Relaxed point defects in Si6P2S9 (C2)

Each is one defect in a periodic cell, named by the atoms that it adds and removes. Nearby atoms may have rearranged, and its site needn't be the most stable one. Unless it was free, the lattice is the bulk crystal's, which may come from another functional.

One S vacancy (P6S26Si18, charge +2), relaxed in r2SCAN:
50
Lattice="5.6556 -7.7262 0.0414 5.6556 7.7262 0.0414 -3.3018 0 12.2105" pbc="T T T"
S 5.482 2.728 0.119
S 1.879 -2.515 1.158
S 7.537 0.149 1.159
Si 6.024 -1.271 1.689
Si 5.631 -6.817 1.801
Si 5.933 3.932 1.827
S 4.232 -5.339 2.254
S 4.242 -0.193 2.289
S 4.184 5.096 2.478
Si 2.609 -1.462 2.856
Si 8.119 1.243 2.888
P 6.393 -2.562 3.506
P 0.824 -0.143 3.456
P 6.401 2.543 3.517
Si 2.78 4.301 3.875
S 3.253 2.286 4.222
S 3.302 -2.682 4.461
S 8.821 0.058 4.518
Si 7.088 -1.077 5.018
Si 1.598 -3.826 5.064
Si 1.538 1.291 5.063
S 5.633 -5.122 5.696
S 5.687 5.238 5.701
S 5.541 0.109 5.789
S 2.478 5.097 6.166
S 2.405 -5.098 6.582
S 2.396 0.036 6.556
Si 6.486 -3.892 7.226
Si 0.805 -1.247 7.242
Si 6.435 1.393 7.267
S 4.894 -2.593 7.725
S -0.884 -0.052 7.762
S 4.747 2.579 7.788
P 1.582 -2.661 8.806
P 7.24 -0.047 8.798
P 1.608 2.507 8.826
Si 5.472 -1.342 9.393
Si -0.186 1.194 9.358
Si 5.431 3.798 9.406
S 3.766 -0.145 9.881
S 3.818 -5.269 9.977
S 3.753 5.02 9.97
Si 2.024 -6.353 10.448
Si 2.041 -1.28 10.508
Si 1.987 3.923 10.552
S 6.096 -2.416 11.125
S 0.492 0.096 11.072
S 6.093 2.654 11.107
S -3.057 0.089 12.1
S 2.435 -2.538 12.219

One S vacancy (P6S26Si18, charge -2), loosely relaxed in r2SCAN:
50
Lattice="5.6556 -7.7262 0.0414 5.6556 7.7262 0.0414 -3.3018 0 12.2105" pbc="T T T"
S 2.013 -2.605 1.107
S 1.907 2.696 1.185
S 7.607 0.104 1.258
Si 6.045 3.86 1.749
Si 6.081 -6.496 1.777
Si 6.051 -1.28 1.798
S 4.292 -0.18 2.336
S 4.331 -5.349 2.372
S 4.293 4.952 2.386
Si 2.595 -1.426 2.812
Si 8.282 1.201 2.971
Si 2.603 3.717 2.951
P 0.869 -0.18 3.359
P 6.502 -2.658 3.523
P 6.484 2.502 3.488
S 3.272 -2.649 4.459
S 8.961 -0.062 4.545
S 3.115 2.458 4.531
Si 1.583 -3.81 5.041
Si 7.28 -1.258 5.128
Si 1.157 1.415 5.102
S 5.676 0.079 5.706
S 5.633 5.157 5.776
S 2.437 -5.097 6.55
S 2.355 0.031 6.482
S 2.354 5.275 6.651
Si 6.263 -3.845 7.036
Si 0.83 -1.201 7.193
Si 6.487 1.338 7.246
S -0.86 0.047 7.693
S 4.793 2.518 7.816
S 4.701 -2.48 7.881
P 1.511 2.607 8.747
P 1.536 -2.587 8.83
P 7.21 -0.037 8.878
Si -0.187 1.272 9.317
Si 5.4 -1.307 9.441
Si 5.438 3.807 9.404
S 3.763 -5.248 9.919
S 3.742 5.009 9.928
S 3.733 -0.042 10.05
Si 2.025 -6.368 10.513
Si 1.996 -1.195 10.545
Si 1.956 3.9 10.491
S 6.106 -2.417 11.15
S 0.389 0.132 11.051
S 6.12 2.723 11.127
S 2.392 -7.623 12.203
S 2.379 -2.456 12.249
S 2.334 2.669 12.232

One S vacancy (P6S26Si18, charge -1, atomic moments summing to 0.5 μB), relaxed in r2SCAN:
50
Lattice="5.6556 -7.7262 0.0414 5.6556 7.7262 0.0414 -3.3018 0 12.2105" pbc="T T T"
S 5.654 -7.617 0.043
S 5.655 -2.457 0.044
S 1.945 -2.481 1.173
S 7.58 0.1 1.248
S 1.903 2.707 1.177
Si 6.038 -6.43 1.793
Si 6.012 -1.267 1.794
Si 6.027 3.899 1.761
S 4.28 -5.308 2.392
S 4.27 -0.145 2.363
S 4.27 4.997 2.363
Si 2.56 -1.346 2.898
Si 2.59 3.762 2.919
Si 8.246 1.201 2.964
P 6.468 -2.661 3.513
P 0.813 -0.056 3.455
P 6.468 2.524 3.489
S 3.254 -2.614 4.492
S 8.923 -0.074 4.541
S 3.183 2.508 4.509
Si 1.579 -3.809 5.05
Si 7.244 -1.27 5.114
Si 1.323 1.504 5.156
S 5.655 0.053 5.73
S 5.634 5.179 5.762
S 2.438 -5.108 6.542
S 2.366 0.076 6.506
S 2.372 5.199 6.593
Si 6.403 -3.954 7.077
Si 0.818 -1.197 7.186
Si 6.491 1.328 7.245
S -0.86 0.057 7.676
S 4.769 -2.643 7.79
S 4.798 2.515 7.797
P 1.545 -2.597 8.802
P 1.56 2.529 8.792
P 7.222 -0.064 8.855
Si -0.196 1.242 9.339
Si 5.428 -1.389 9.361
Si 5.447 3.795 9.386
S 3.752 -5.284 9.933
S 3.762 5.012 9.921
S 3.761 -0.132 9.951
Si 2.005 -6.402 10.525
Si 2.001 -1.227 10.526
Si 1.992 3.9 10.499
S 6.107 -2.446 11.104
S 0.409 0.112 11.059
S 6.112 2.709 11.113
S 2.367 2.686 12.242

One P vacancy (P5S27Si18, charge +3), loosely relaxed in r2SCAN:
50
Lattice="5.6556 -7.7262 0.0414 5.6556 7.7262 0.0414 -3.3018 0 12.2105" pbc="T T T"
S 7.664 0.116 1.13
S 1.734 -2.268 1.221
Si 5.789 -6.036 1.35
S 2.074 2.361 1.428
Si 6.187 -1.316 1.688
Si 5.96 3.826 1.729
S 4.344 -0.305 2.336
S 4.204 4.897 2.342
S 4.315 -5.286 2.568
Si 3.092 -1.925 2.718
Si 8.211 1.144 2.908
Si 2.578 3.711 3.116
P 6.432 2.45 3.419
P 6.482 -2.64 3.484
S 8.964 -0.071 4.48
S 3.28 -2.764 4.573
S 3.32 2.533 4.77
Si 7.235 -1.19 5.067
Si 7.128 3.815 5.078
S 5.624 0.096 5.637
S 5.607 5.203 5.633
S 5.609 -5.023 5.788
Si 1.845 1.874 6.205
S 2.358 -0.144 6.337
S 2.355 -5.134 6.545
S 2.289 5.299 6.617
Si 6.211 -3.553 7.228
Si 0.746 -1.298 7.186
Si 6.415 1.312 7.227
S -0.916 -0.053 7.673
S 4.569 -2.408 7.793
S 4.756 2.53 7.826
P 1.435 2.638 8.586
P 1.553 -2.649 8.783
P 7.204 -0.073 8.812
Si -0.26 1.158 9.289
Si 5.389 -1.289 9.417
Si 5.44 3.818 9.398
S 3.773 -5.286 9.924
S 3.779 5.083 9.9
S 3.731 -0.066 10.019
Si 1.969 -6.363 10.411
Si 2.095 3.916 10.443
Si 2.004 -1.254 10.495
S 6.071 -2.586 11.015
S 0.449 0.143 11.027
S 6.089 2.698 11.112
S 2.431 -2.523 12.201
S 7.869 0.152 12.249
S 2.444 2.665 12.154

One P vacancy (P5S27Si18, charge -3), loosely relaxed in r2SCAN:
50
Lattice="5.6556 -7.7262 0.0414 5.6556 7.7262 0.0414 -3.3018 0 12.2105" pbc="T T T"
S 5.688 2.745 0.104
S 7.448 -4.878 1.078
S 7.616 0.1 1.23
S 1.814 -2.296 1.383
Si 6.045 -1.261 1.783
Si 0.511 1.261 1.84
Si 6.021 3.948 1.865
S 4.25 -5.317 2.245
S 4.327 -0.159 2.362
S 4.222 4.947 2.482
Si 2.52 3.659 2.85
Si 8.287 1.234 2.928
Si 2.569 -1.214 3.168
P 6.483 -2.649 3.482
P 6.479 2.505 3.523
Si 1.282 0.565 4.237
S 2.941 2.157 4.234
S 3.381 -2.752 4.486
S 8.962 -0.036 4.521
Si 1.654 -3.823 5.053
Si 7.277 -1.252 5.065
S 5.661 0.036 5.71
S 5.72 5.215 5.692
S 5.553 -4.962 5.844
S 2.405 5.209 6.55
S 2.391 -5.138 6.6
S 2.412 -0.005 6.558
Si 6.372 -3.776 7.218
Si 0.911 -1.209 7.188
Si 6.425 1.339 7.24
S -0.856 -0.085 7.773
S 4.746 2.56 7.797
S 4.775 -2.488 7.906
P 1.54 -2.617 8.842
P 1.547 2.599 8.813
P 7.196 -0.007 8.87
Si -0.199 1.249 9.296
Si 5.431 3.807 9.409
Si 5.437 -1.283 9.483
S 3.765 -5.252 9.867
S 3.747 -0.068 10.041
S 3.751 5.027 9.985
Si 2.035 -6.368 10.531
Si 1.976 -1.199 10.534
Si 1.978 3.924 10.566
S 0.437 0.194 11.066
S 6.095 2.704 11.113
S 6.12 -2.395 11.195
S 2.435 -7.574 12.205
S 2.339 -2.437 12.229

One P vacancy (P5S27Si18, charge +1), loosely relaxed in r2SCAN:
50
Lattice="5.6556 -7.7262 0.0414 5.6556 7.7262 0.0414 -3.3018 0 12.2105" pbc="T T T"
S 5.61 -7.528 0.359
S 1.86 -2.349 1.223
S 7.659 0.198 1.158
S 1.906 2.727 1.196
Si 6.185 -1.236 1.674
Si 6.003 3.85 1.764
Si 6.046 -6.225 2.108
S 4.335 5.064 2.33
S 4.179 -5.157 2.42
S 4.319 -0.313 2.378
Si 3.184 -2.023 2.756
Si 8.247 1.232 2.944
Si 2.655 3.845 2.851
P 6.552 -2.571 3.429
P 6.436 2.482 3.484
S 3.181 2.463 4.371
S 8.961 -0.031 4.513
S 3.266 -2.687 4.681
Si 1.311 1.459 4.663
Si 1.496 -3.901 5.1
Si 7.267 -1.222 5.109
S 5.522 -4.979 5.641
S 5.578 5.171 5.646
S 5.661 0.027 5.793
S 2.155 0.08 6.135
S 2.401 5.164 6.546
S 2.356 -5.147 6.607
Si 0.697 -1.189 7.1
Si 6.431 -3.827 7.227
Si 6.44 1.299 7.362
S -0.964 -0.006 7.738
S 4.76 -2.641 7.839
S 4.748 2.514 7.831
P 1.526 -2.568 8.723
P 1.529 2.482 8.782
P 7.213 -0.067 8.995
Si 5.429 -1.382 9.44
Si -0.262 1.207 9.365
Si 5.438 3.807 9.391
S 3.747 -0.119 9.894
S 3.74 5.014 9.948
S 3.723 -5.315 10.027
Si 1.991 -1.219 10.465
Si 1.986 3.886 10.501
Si 1.986 -6.401 10.715
S 0.422 0.108 11.075
S 6.101 -2.479 11.157
S 6.101 2.776 11.16
S 2.433 -2.452 12.188
S 2.373 2.662 12.241

One P vacancy (P5S27Si18, charge -1), loosely relaxed in r2SCAN:
50
Lattice="5.6556 -7.7262 0.0414 5.6556 7.7262 0.0414 -3.3018 0 12.2105" pbc="T T T"
S 0.112 0.093 0.138
S 1.964 -2.597 1.01
S 7.606 0.095 1.232
S 1.969 2.49 1.389
Si 6.013 -1.241 1.748
Si 6.05 3.843 1.686
S 4.24 -0.117 2.263
S 4.332 5.008 2.294
Si 0.772 0.969 2.395
S 4.45 -5.572 2.496
Si 2.387 -1.223 2.603
Si 2.654 3.802 2.921
Si 8.306 1.159 2.97
P 6.487 2.487 3.431
P 6.479 -2.632 3.457
S 3.097 -2.473 4.279
S 8.909 -0.104 4.59
S 3.229 2.598 4.576
Si 1.372 1.516 4.81
Si 1.529 -3.764 4.945
Si 7.202 -1.265 5.108
S 5.507 -4.96 5.746
S 5.57 5.227 5.659
S 5.631 0.052 5.766
S 2.214 0.126 6.31
S 2.362 -5.037 6.493
S 2.341 5.202 6.609
Si 0.734 -1.187 7.121
Si 6.389 -3.795 7.28
Si 6.472 1.361 7.266
S -0.945 -0.022 7.755
S 4.777 2.539 7.81
S 4.732 -2.575 7.856
P 1.534 -2.582 8.75
P 1.53 2.513 8.79
P 7.224 -0.001 8.924
Si 5.451 -1.317 9.421
Si -0.245 1.213 9.361
Si 5.464 3.782 9.41
S 3.748 -0.104 9.947
S 3.751 4.993 9.899
S 3.756 -5.288 9.98
Si 2.004 -1.246 10.502
Si 1.994 3.893 10.501
Si 2.059 -6.441 10.708
S 6.121 -2.442 11.12
S 0.421 0.088 11.058
S 6.135 2.728 11.153
S 2.395 -2.478 12.228
S 2.325 2.623 12.191

One P vacancy (P5S27Si18, charge +2, atomic moments summing to 0.5 μB), loosely relaxed in r2SCAN:
50
Lattice="5.6556 -7.7262 0.0414 5.6556 7.7262 0.0414 -3.3018 0 12.2105" pbc="T T T"
S 7.701 0.136 1.122
Si 5.813 -6.087 1.392
S 1.673 -2.183 1.369
S 2.086 2.35 1.439
Si 6.164 -1.245 1.67
Si 6.008 3.893 1.735
S 4.339 -0.355 2.34
S 4.194 4.908 2.348
S 4.332 -5.283 2.572
Si 3.456 -2.329 2.565
Si 8.201 1.168 2.907
Si 2.572 3.727 3.099
P 6.463 -2.626 3.437
P 6.444 2.482 3.423
S 8.935 -0.067 4.478
S 3.275 -2.733 4.658
S 3.302 2.54 4.761
Si 1.529 -3.88 5.035
Si 7.199 -1.189 5.046
S 5.592 0.092 5.64
S 5.587 5.166 5.662
S 5.594 -5.003 5.787
Si 1.824 1.873 6.173
S 2.326 -0.146 6.283
S 2.336 -5.156 6.564
S 2.269 5.308 6.601
Si 6.202 -3.549 7.233
Si 0.729 -1.302 7.165
Si 6.397 1.307 7.223
S -0.92 -0.041 7.67
S 4.562 -2.403 7.81
S 4.736 2.518 7.834
P 1.425 2.646 8.598
P 1.535 -2.638 8.776
P 7.185 -0.067 8.82
Si -0.265 1.167 9.289
Si 5.381 -1.284 9.431
Si 5.428 3.817 9.39
S 3.767 -5.279 9.921
S 3.769 5.079 9.898
S 3.716 -0.052 9.999
Si 1.962 -6.354 10.418
Si 1.998 -1.251 10.49
Si 2.086 3.915 10.465
S 6.067 -2.57 11.031
S 0.44 0.143 11.022
S 6.089 2.716 11.111
S 2.474 -2.501 12.18
S 7.887 0.15 12.237
S 2.411 2.682 12.177

One P vacancy (P5S27Si18, charge -2, atomic moments summing to 0.5 μB), loosely relaxed in r2SCAN:
50
Lattice="5.6556 -7.7262 0.0414 5.6556 7.7262 0.0414 -3.3018 0 12.2105" pbc="T T T"
S 5.656 -7.561 0.094
S 5.715 2.769 0.105
S 1.793 2.781 1.102
S 7.609 0.115 1.219
S 1.817 -2.232 1.423
Si 6.061 -1.271 1.762
Si 6.025 3.98 1.864
Si 6.049 -6.401 1.954
S 4.194 -5.256 2.298
S 4.351 -0.163 2.376
S 4.212 4.983 2.441
Si 8.242 1.24 2.933
Si 2.536 3.699 2.863
Si 2.646 -1.252 3.211
P 6.482 -2.642 3.481
P 6.456 2.526 3.526
Si 1.505 0.644 4.264
S 3.073 2.224 4.264
S 3.4 -2.764 4.545
S 8.946 -0.02 4.521
Si 1.644 -3.83 5.067
Si 7.277 -1.258 5.077
S 5.701 5.235 5.646
S 5.668 0.032 5.731
S 5.599 -5.038 5.756
S 2.318 0.053 6.422
S 2.409 5.177 6.537
S 2.387 -5.131 6.613
Si 6.394 -3.848 7.174
Si 0.846 -1.204 7.159
Si 6.434 1.333 7.264
S -0.888 -0.075 7.781
S 4.749 2.56 7.781
S 4.785 -2.567 7.86
P 1.543 -2.601 8.804
P 1.543 2.556 8.813
P 7.194 -0.028 8.891
Si -0.214 1.233 9.329
Si 5.433 -1.337 9.44
Si 5.428 3.815 9.386
S 3.747 -5.282 9.921
S 3.744 -0.096 9.956
S 3.744 5.028 9.96
Si 1.983 -1.208 10.518
Si 1.981 3.92 10.547
Si 2.004 -6.386 10.575
S 0.444 0.172 11.084
S 6.083 2.726 11.106
S 6.107 -2.416 11.172
S 2.371 -2.451 12.212

One Si vacancy (P6S27Si17, charge -4), relaxed in r2SCAN:
50
Lattice="5.6556 -7.7262 0.0414 5.6556 7.7262 0.0414 -3.3018 0 12.2105" pbc="T T T"
S 5.661 -2.468 0.043
S 2.023 -2.576 1.126
S 7.576 0.15 1.211
S 1.911 2.73 1.179
Si 6.018 3.935 1.731
Si 6.03 -1.241 1.786
Si 0.5 1.216 1.816
S 4.294 5.092 2.179
S 4.341 -5.355 2.306
S 4.263 -0.167 2.326
Si 2.484 -1.338 2.854
Si 8.274 1.252 2.922
Si 2.715 3.753 2.942
P 6.52 -2.635 3.448
P 6.444 2.51 3.45
P 0.91 -0.038 3.503
S 3.216 -2.645 4.425
S 8.911 -0.04 4.512
S 3.361 2.648 4.452
Si 1.532 -3.804 5.013
Si 7.214 -1.232 5.056
S 5.597 0.061 5.702
S 5.55 -4.965 5.766
S 5.613 5.142 5.792
S 2.353 -5.131 6.526
S 2.312 5.29 6.6
S 2.403 -0.058 6.772
Si 6.318 -3.793 7.161
Si 0.891 -1.246 7.219
Si 6.41 1.336 7.224
S -0.914 -0.131 7.776
S 4.717 -2.52 7.873
S 4.721 2.491 7.857
P 1.512 2.571 8.745
P 1.493 -2.689 8.862
P 7.182 -0.022 8.86
Si -0.212 1.201 9.257
Si 5.409 -1.313 9.432
Si 5.412 3.744 9.453
S 3.764 -5.286 9.88
S 3.709 4.959 9.95
S 3.748 -0.116 10.079
Si 2.031 -6.397 10.531
Si 1.979 -1.27 10.524
Si 1.923 3.868 10.509
S 0.439 0.139 11.025
S 6.101 -2.412 11.137
S 6.085 2.644 11.167
S -3.205 0.11 12.165
S 2.32 2.667 12.235

One Si vacancy (P6S27Si17, charge -3, atomic moments summing to 0.5 μB), loosely relaxed in r2SCAN:
50
Lattice="5.6556 -7.7262 0.0414 5.6556 7.7262 0.0414 -3.3018 0 12.2105" pbc="T T T"
S 5.635 2.684 0.06
S 1.857 2.808 1.054
S 1.929 -2.447 1.186
S 7.608 0.126 1.205
Si 6.054 -1.261 1.758
Si 0.493 1.302 1.751
Si 6.024 3.922 1.777
S 4.312 -5.339 2.308
S 4.315 -0.149 2.312
S 4.281 5.02 2.343
Si 2.57 -1.298 2.912
Si 8.282 1.213 2.928
Si 2.613 3.701 2.875
P 6.51 -2.639 3.447
P 6.483 2.51 3.473
P 1.13 0.248 3.609
S 2.999 2.287 4.273
S 3.284 -2.646 4.433
S 8.949 -0.055 4.515
Si 1.589 -3.806 5.028
Si 7.25 -1.256 5.064
S 5.64 0.039 5.706
S 5.655 5.164 5.723
S 5.502 -4.954 5.785
S 2.372 -5.136 6.548
S 2.356 5.214 6.557
S 2.415 -0.066 6.721
Si 6.318 -3.804 7.177
Si 0.895 -1.239 7.204
Si 6.419 1.334 7.237
S -0.909 -0.134 7.767
S 4.721 2.502 7.83
S 4.736 -2.515 7.888
P 1.51 2.565 8.763
P 1.49 -2.683 8.85
P 7.186 -0.04 8.872
Si -0.222 1.199 9.259
Si 5.405 3.75 9.438
Si 5.405 -1.311 9.459
S 3.748 -5.294 9.88
S 3.711 4.965 9.968
S 3.733 -0.107 10.067
Si 2.016 -6.397 10.533
Si 1.961 -1.253 10.51
Si 1.927 3.872 10.524
S 0.424 0.149 11.032
S 6.102 -2.416 11.167
S 6.069 2.643 11.156
S 2.431 -7.62 12.235
S 2.332 -2.463 12.234

One interstitial S atom (P6S28Si18, charge -2), loosely relaxed in r2SCAN:
52
Lattice="5.6556 -7.7262 0.0414 5.6556 7.7262 0.0414 -3.3018 0 12.2105" pbc="T T T"
S 4.024 2.995 1.109
S 1.799 -2.501 1.209
S 6.969 -4.986 1.272
S 7.412 0.141 1.295
Si 5.7 -6.497 1.8
Si 5.915 -1.286 1.806
Si 5.748 3.975 1.866
S 3.991 -5.325 2.353
S 4.153 -0.183 2.372
Si 2.788 3.819 2.691
Si 2.445 -1.376 2.888
S 4.392 5.307 2.945
Si 8.003 1.24 3.027
P 6.506 -2.691 3.417
P 0.678 -0.078 3.487
P 6.312 2.586 3.591
S 3.188 2.532 4.437
S 3.196 -2.602 4.495
S 8.793 0.041 4.607
Si 7.169 -1.268 5.024
Si 1.524 1.374 4.954
Si 1.543 -3.809 5.093
S 5.564 -5.1 5.672
S 5.594 0.019 5.751
S 5.643 5.214 5.873
S 2.408 0.099 6.469
S 2.366 5.184 6.487
S 2.384 -5.09 6.611
Si 6.441 -3.838 7.159
Si 0.871 -1.173 7.223
Si 6.465 1.304 7.235
S 4.784 -2.634 7.771
S -0.814 0.024 7.762
S 4.811 2.521 7.794
P 1.619 2.534 8.677
P 1.669 -2.55 8.797
P 7.27 -0.064 8.819
Si -0.125 1.278 9.346
Si 5.534 3.853 9.319
Si 5.532 -1.423 9.372
S 3.862 5.137 9.639
S 3.823 -5.295 9.983
S 3.886 -0.163 9.958
Si 2.254 3.879 10.364
Si 2.042 -6.411 10.509
Si 2.069 -1.188 10.531
S 6.231 -2.573 11.017
S 6.188 2.74 11.037
S 0.552 0.217 11.073
S 3.109 2.727 11.812
S 2.326 -2.438 12.229
S 7.79 0.04 12.269

One interstitial S atom (P6S28Si18, charge -1, atomic moments summing to 0.5 μB), loosely relaxed in r2SCAN:
52
Lattice="5.6556 -7.7262 0.0414 5.6556 7.7262 0.0414 -3.3018 0 12.2105" pbc="T T T"
S 5.613 -7.589 0.048
S 5.617 -2.419 0.05
S 4.732 2.594 0.825
S 1.633 -2.601 1.275
S 7.397 0.195 1.298
S 1.718 2.751 1.25
Si 5.838 -6.371 1.8
Si 5.851 -1.2 1.794
Si 5.654 3.909 2.099
S 4.074 -5.244 2.334
S 4.022 -0.19 2.332
S 4.034 5.198 2.677
Si 2.381 -1.445 2.907
Si 8.047 1.306 3.009
Si 2.405 3.856 2.965
P 0.644 -0.067 3.447
P 6.275 -2.562 3.523
P 6.313 2.553 3.744
S 3.166 -2.612 4.532
S 3.129 2.516 4.471
S 8.779 0.057 4.581
Si 1.461 1.32 5.001
Si 7.126 -1.191 5.076
Si 1.545 -3.818 5.2
S 5.528 -5.085 5.613
S 5.565 0.058 5.826
S 5.597 5.203 5.851
S 2.377 0.065 6.481
S 2.343 5.201 6.455
S 2.411 -5.088 6.699
Si 6.399 -3.82 7.113
Si 0.815 -1.185 7.226
Si 6.476 1.316 7.305
S -0.842 0.056 7.725
S 4.775 -2.618 7.782
S 4.809 2.518 7.829
P 1.623 2.549 8.572
P 1.667 -2.556 8.777
P 7.289 -0.072 8.861
Si -0.112 1.301 9.3
Si 5.535 3.862 9.332
Si 5.555 -1.449 9.407
S 3.902 5.197 9.62
S 3.863 -5.248 9.976
S 3.915 -0.192 9.98
Si 2.286 3.909 10.213
Si 2.097 -6.373 10.504
Si 2.084 -1.202 10.515
S 6.305 -2.603 11.038
S 0.541 0.194 11.014
S 6.218 2.753 11.045
S 3.214 2.604 11.493

One interstitial P atom (P7S27Si18, charge +1), loosely relaxed in r2SCAN:
52
Lattice="5.6556 -7.7262 0.0414 5.6556 7.7262 0.0414 -3.3018 0 12.2105" pbc="T T T"
S 5.688 -7.635 0.044
S 6.92 0.348 0.852
S 1.979 -2.555 1.144
S 1.987 2.71 1.137
Si 5.667 -1.199 1.538
Si 6.202 3.706 1.745
Si 6.097 -6.41 1.752
P 8.498 -0.667 1.899
S 4.414 -5.239 2.408
S 4.069 -0.161 2.42
S 4.533 4.785 2.561
Si 2.473 -1.474 2.919
Si 2.746 3.674 2.862
P 7.172 -2.009 3.112
Si 8.605 1.14 3.258
P 0.73 -0.104 3.415
P 6.642 2.328 3.47
S 3.249 -2.676 4.499
S 3.234 2.459 4.521
Si 1.514 1.271 5.033
Si 1.572 -3.902 5.058
S 9.092 0.089 5.071
Si 7.375 -1.117 5.275
S 5.619 -5.073 5.643
S 5.635 0.002 5.745
S 5.632 5.154 5.69
S 2.345 0.015 6.557
S 2.382 5.094 6.571
S 2.323 -5.079 6.678
Si 6.39 -3.864 7.246
Si 0.77 -1.309 7.207
Si 6.385 1.322 7.288
S 4.71 -2.668 7.766
S -0.895 -0.107 7.811
S 4.668 2.477 7.8
P 1.491 -2.731 8.799
P 7.15 -0.095 8.85
P 1.499 2.493 8.817
Si 5.351 -1.396 9.364
Si -0.258 1.176 9.39
Si 5.347 3.722 9.402
S 3.625 -0.221 9.835
S 3.705 -5.319 9.937
S 3.708 4.996 9.966
Si 1.958 -6.441 10.521
Si 1.892 -1.34 10.479
Si 1.923 3.924 10.5
S 6.017 -2.445 11.108
S 0.381 0.052 11.097
S 6 2.591 11.11
S 2.131 -2.611 12.213
S 2.193 2.681 12.218

One interstitial P atom (P7S27Si18, charge +3), loosely relaxed in r2SCAN:
52
Lattice="5.6556 -7.7262 0.0414 5.6556 7.7262 0.0414 -3.3018 0 12.2105" pbc="T T T"
S 5.542 -2.434 0.058
S 1.973 -2.313 1.083
S 7.63 0.196 1.093
S 1.931 2.664 1.173
Si 6.225 -1.263 1.644
Si 6.08 4.029 1.579
Si 5.926 -6.361 1.715
S 4.217 -5.21 2.348
S 4.296 5.059 2.32
P 4.398 1.823 2.604
S 4.394 -0.309 2.734
Si 2.531 3.924 2.796
Si 8.294 1.165 2.885
Si 2.369 -1.387 2.95
P 6.513 2.595 3.342
P 6.433 -2.568 3.447
P 0.709 -0.001 3.428
S 3.14 -2.712 4.43
S 3.28 2.541 4.412
S 8.931 -0.056 4.49
Si 7.227 -1.209 5.097
Si 1.484 1.259 5.094
Si 1.458 -3.811 5.163
S 5.678 -5.024 5.621
S 5.654 0.105 5.711
S 5.557 5.234 5.742
S 2.383 -5.116 6.543
S 2.401 0.013 6.525
S 2.403 5.163 6.488
Si 0.752 -1.218 7.243
Si 6.43 -3.787 7.25
Si 6.438 1.342 7.3
S 4.746 -2.587 7.749
S -0.903 0.026 7.735
S 4.745 2.535 7.79
P 1.55 -2.621 8.795
P 1.549 2.524 8.767
P 7.214 -0.065 8.855
Si 5.41 -1.349 9.378
Si -0.248 1.259 9.368
Si 5.408 3.816 9.381
S 3.739 -0.114 9.942
S 3.749 5.087 9.885
S 3.726 -5.246 9.953
Si 1.995 3.97 10.419
Si 1.966 -6.362 10.503
Si 1.974 -1.204 10.484
S 6.068 -2.463 11.087
S 0.432 0.159 11.089
S 6.064 2.726 11.104
S 2.472 2.743 12.145
S 2.292 -7.596 12.246

One interstitial P atom (P7S27Si18, charge -1), loosely relaxed in r2SCAN:
52
Lattice="5.6556 -7.7262 0.0414 5.6556 7.7262 0.0414 -3.3018 0 12.2105" pbc="T T T"
S 5.612 -2.47 0.045
S 5.671 2.688 0.054
P 10.541 0.102 0.409
S 1.76 2.629 1.218
S 1.869 -2.529 1.295
S 7.435 0.162 1.285
Si 5.913 -1.259 1.783
Si 5.927 3.874 1.818
Si 5.783 -6.361 1.918
S 4.146 4.966 2.35
S 4.15 -0.154 2.366
S 4.091 -5.193 2.608
Si 2.472 3.73 2.896
Si 2.468 -1.349 2.971
Si 8.103 1.235 3.028
P 6.369 -2.664 3.481
P 0.715 -0.036 3.549
P 6.321 2.52 3.569
S 8.824 -0.096 4.539
S 3.186 2.517 4.509
S 3.158 -2.583 4.582
Si 1.489 -3.816 5.095
Si 7.148 -1.293 5.08
Si 1.524 1.322 5.115
S 5.569 -0.006 5.719
S 5.585 -5.114 5.789
S 5.568 5.207 5.79
S 2.34 -5.149 6.543
S 2.356 5.167 6.531
S 2.359 0.061 6.634
Si 0.764 -1.233 7.249
Si 6.403 1.274 7.24
Si 6.43 -3.82 7.276
S 4.745 2.495 7.735
S 4.747 -2.633 7.815
S -0.92 -0.049 7.806
P 1.556 -2.641 8.786
P 7.212 -0.084 8.813
P 1.569 2.517 8.803
Si 5.476 -1.373 9.387
Si -0.232 1.268 9.355
Si 5.461 3.714 9.352
S 3.759 4.927 9.804
S 3.733 -5.254 9.903
S 3.812 -0.157 9.979
Si 2.038 -1.262 10.494
Si 2.022 3.888 10.516
Si 2.124 -6.59 10.61
S 0.577 0.181 11.035
S 6.137 2.667 11.026
S 6.103 -2.497 11.104
S -2.261 -0.351 11.534

One interstitial P atom (P7S27Si18, charge -3), loosely relaxed in r2SCAN:
52
Lattice="5.6556 -7.7262 0.0414 5.6556 7.7262 0.0414 -3.3018 0 12.2105" pbc="T T T"
S 5.797 -2.344 0.181
S 2.15 2.339 0.971
S 1.963 -2.486 1.173
S 7.658 0.086 1.207
Si 5.993 3.871 1.59
Si 6.096 -6.501 1.655
S 4.419 -5.235 2.151
Si 6.221 -1.146 2.274
S 4.24 4.902 2.339
S 4.231 -0.193 2.408
Si 2.637 3.51 2.683
Si 8.358 1.351 2.769
Si 2.578 -1.407 2.888
P 6.463 -3.182 3.312
P 6.535 2.553 3.329
P 0.751 -0.15 3.372
S 3.216 2.346 4.414
S 3.268 -2.674 4.47
S 8.878 0.263 4.492
Si 6.894 -0.566 4.556
Si 1.553 -3.826 4.985
Si 1.476 1.229 4.992
P 7.367 -2.61 5.206
S 5.537 -5.327 5.72
S 5.598 5.152 5.712
S 5.459 0.417 5.829
S 2.34 -0.073 6.491
S 2.358 -4.996 6.588
Si 6.483 -3.719 7.064
Si 0.782 -1.332 7.242
Si 6.39 1.531 7.341
S 4.723 -2.562 7.666
S -0.939 -0.228 7.83
S 4.742 2.717 7.956
S 2.453 5.019 7.966
P 1.398 2.413 8.65
P 7.164 0.051 8.8
P 1.656 -2.631 8.886
Si 5.405 -1.339 9.267
Si -0.213 1.088 9.372
Si 5.533 3.882 9.548
S 3.758 -5.376 9.903
S 3.759 -0.093 9.883
Si 2.068 4.081 10
S 4.021 5.024 10.442
Si 1.995 -6.428 10.523
Si 2.095 -1.26 10.641
S 6.119 -2.471 10.918
S 0.455 0.048 11.117
S 6.196 2.705 11.2
S 2.266 2.776 12.082
S 7.969 -0.013 12.232
